Relaxed structures: Hf4Pd

In Hf4Pd, one Hf atom in 20 (13-fold site) was replaced by Zr, Nb or Mo. All runs used one cell of 25 atoms, in which the atoms and the lattice relaxed.

Hf4Pd (I4/mmm), relaxed in SOGGA (VASP):
{"group": "I4/mmm", "cell": {"a": 3.188, "c": 19.447}, "sites": [["Hf", "4e", 0, 0, 0.1938], ["Hf", "4e", 0, 0, 0.4115], ["Pd", "2a", 0, 0, 0]]}

Zr substituting for Hf (13-fold site) in Hf4Pd (I4/mmm), 1 in 20, relaxed in r2SCAN (VASP):
{"group": "I4", "cell": {"a": 7.166, "c": 20.04}, "sites": [["Hf", "2a", 0, 0, 0.2079], ["Hf", "2a", 0, 0, 0.5931], ["Hf", "2a", 0, 0, 0.9876], ["Hf", "8c", 0.0996, 0.3004, 0.3118], ["Hf", "8c", 0.0997, 0.3, 0.0922], ["Hf", "8c", 0.0998, 0.2994, 0.4882], ["Hf", "8c", 0.101, 0.302, 0.7067], ["Pd", "2a", 0, 0, 0.3988], ["Pd", "8c", 0.1014, 0.3029, 0.9016], ["Zr", "2a", 0, 0, 0.8107]]}

Zr substituting for Hf (13-fold site) in Hf4Pd (I4/mmm), 1 in 20, relaxed in PBEsol (VASP):
{"group": "I4", "cell": {"a": 7.143, "c": 19.483}, "sites": [["Hf", "2a", 0, 0, 0.1881], ["Hf", "2a", 0, 0, 0.4064], ["Hf", "2a", 0, 0, 0.7944], ["Hf", "8c", 0.0997, 0.2998, 0.2937], ["Hf", "8c", 0.0999, 0.3002, 0.5114], ["Hf", "8c", 0.1, 0.2996, 0.6888], ["Hf", "8c", 0.1009, 0.3023, 0.9054], ["Pd", "2a", 0, 0, 0.5994], ["Pd", "8c", 0.101, 0.3029, 0.1011], ["Zr", "2a", 0, 0, 0.0101]]}

Zr substituting for Hf (13-fold site) in Hf4Pd (I4/mmm), 1 in 20, relaxed in SOGGA (VASP):
{"group": "I4", "cell": {"a": 7.134, "c": 19.441}, "sites": [["Hf", "2a", 0, 0, 0.1879], ["Hf", "2a", 0, 0, 0.4064], ["Hf", "2a", 0, 0, 0.7943], ["Hf", "8c", 0.0998, 0.2998, 0.2936], ["Hf", "8c", 0.0999, 0.3002, 0.5116], ["Hf", "8c", 0.1, 0.2996, 0.6885], ["Hf", "8c", 0.1008, 0.3021, 0.9056], ["Pd", "2a", 0, 0, 0.5995], ["Pd", "8c", 0.101, 0.3028, 0.101], ["Zr", "2a", 0, 0, 0.0104]]}

Nb substituting for Hf (13-fold site) in Hf4Pd (I4/mmm), 1 in 20, relaxed in r2SCAN (VASP):
{"group": "I4", "cell": {"a": 7.125, "c": 20.082}, "sites": [["Hf", "2a", 0, 0, 0.1871], ["Hf", "2a", 0, 0, 0.4108], ["Hf", "2a", 0, 0, 0.7957], ["Hf", "8c", 0.0979, 0.2979, 0.6885], ["Hf", "8c", 0.0997, 0.3012, 0.2924], ["Hf", "8c", 0.1009, 0.3016, 0.9067], ["Hf", "8c", 0.106, 0.3037, 0.5129], ["Nb", "2a", 0, 0, 0.0038], ["Pd", "2a", 0, 0, 0.5937], ["Pd", "8c", 0.0987, 0.298, 0.1018]]}

Nb substituting for Hf (13-fold site) in Hf4Pd (I4/mmm), 1 in 20, relaxed in PBEsol (VASP):
{"group": "I4", "cell": {"a": 7.101, "c": 19.537}, "sites": [["Hf", "2a", 0, 0, 0.1878], ["Hf", "2a", 0, 0, 0.4081], ["Hf", "2a", 0, 0, 0.7965], ["Hf", "8c", 0.0982, 0.2985, 0.6889], ["Hf", "8c", 0.0997, 0.3006, 0.2942], ["Hf", "8c", 0.1004, 0.3017, 0.9057], ["Hf", "8c", 0.1048, 0.3029, 0.5123], ["Nb", "2a", 0, 0, 0.0043], ["Pd", "2a", 0, 0, 0.596], ["Pd", "8c", 0.0987, 0.2973, 0.1007]]}

Nb substituting for Hf (13-fold site) in Hf4Pd (I4/mmm), 1 in 20, relaxed in SOGGA (VASP):
{"group": "I4", "cell": {"a": 7.092, "c": 19.494}, "sites": [["Hf", "2a", 0, 0, 0.1877], ["Hf", "2a", 0, 0, 0.4081], ["Hf", "2a", 0, 0, 0.7963], ["Hf", "8c", 0.0983, 0.2987, 0.6886], ["Hf", "8c", 0.0998, 0.3006, 0.2942], ["Hf", "8c", 0.1003, 0.3014, 0.9059], ["Hf", "8c", 0.1044, 0.3027, 0.5125], ["Nb", "2a", 0, 0, 0.0048], ["Pd", "2a", 0, 0, 0.5965], ["Pd", "8c", 0.0987, 0.2969, 0.1005]]}

Mo substituting for Hf (13-fold site) in Hf4Pd (I4/mmm), 1 in 20, relaxed in r2SCAN (VASP):
{"group": "I4", "cell": {"a": 7.084, "c": 20.175}, "sites": [["Hf", "2a", 0, 0, 0.187], ["Hf", "2a", 0, 0, 0.4129], ["Hf", "2a", 0, 0, 0.7969], ["Hf", "8c", 0.0967, 0.2967, 0.6888], ["Hf", "8c", 0.0993, 0.3021, 0.2929], ["Hf", "8c", 0.1018, 0.3034, 0.9056], ["Hf", "8c", 0.1132, 0.3066, 0.5135], ["Mo", "2a", 0, 0, 0.999], ["Pd", "2a", 0, 0, 0.59], ["Pd", "8c", 0.0981, 0.2975, 0.1028]]}

Mo substituting for Hf (13-fold site) in Hf4Pd (I4/mmm), 1 in 20, relaxed in PBEsol (VASP):
{"group": "I4", "cell": {"a": 7.05, "c": 19.706}, "sites": [["Hf", "2a", 0, 0, 0.1877], ["Hf", "2a", 0, 0, 0.4098], ["Hf", "2a", 0, 0, 0.7977], ["Hf", "8c", 0.0969, 0.297, 0.6892], ["Hf", "8c", 0.0989, 0.3006, 0.2946], ["Hf", "8c", 0.1011, 0.3033, 0.9049], ["Hf", "8c", 0.1112, 0.3057, 0.5129], ["Mo", "2a", 0, 0, 0], ["Pd", "2a", 0, 0, 0.5919], ["Pd", "8c", 0.0978, 0.2965, 0.1017]]}

Mo substituting for Hf (13-fold site) in Hf4Pd (I4/mmm), 1 in 20, relaxed in SOGGA (VASP):
{"group": "I4", "cell": {"a": 7.042, "c": 19.645}, "sites": [["Hf", "2a", 0, 0, 0.1877], ["Hf", "2a", 0, 0, 0.4097], ["Hf", "2a", 0, 0, 0.7975], ["Hf", "8c", 0.097, 0.2974, 0.6889], ["Hf", "8c", 0.099, 0.3008, 0.2946], ["Hf", "8c", 0.101, 0.3029, 0.9051], ["Hf", "8c", 0.1105, 0.3054, 0.5131], ["Mo", "2a", 0, 0, 0.0005], ["Pd", "2a", 0, 0, 0.5927], ["Pd", "8c", 0.0976, 0.2956, 0.1013]]}
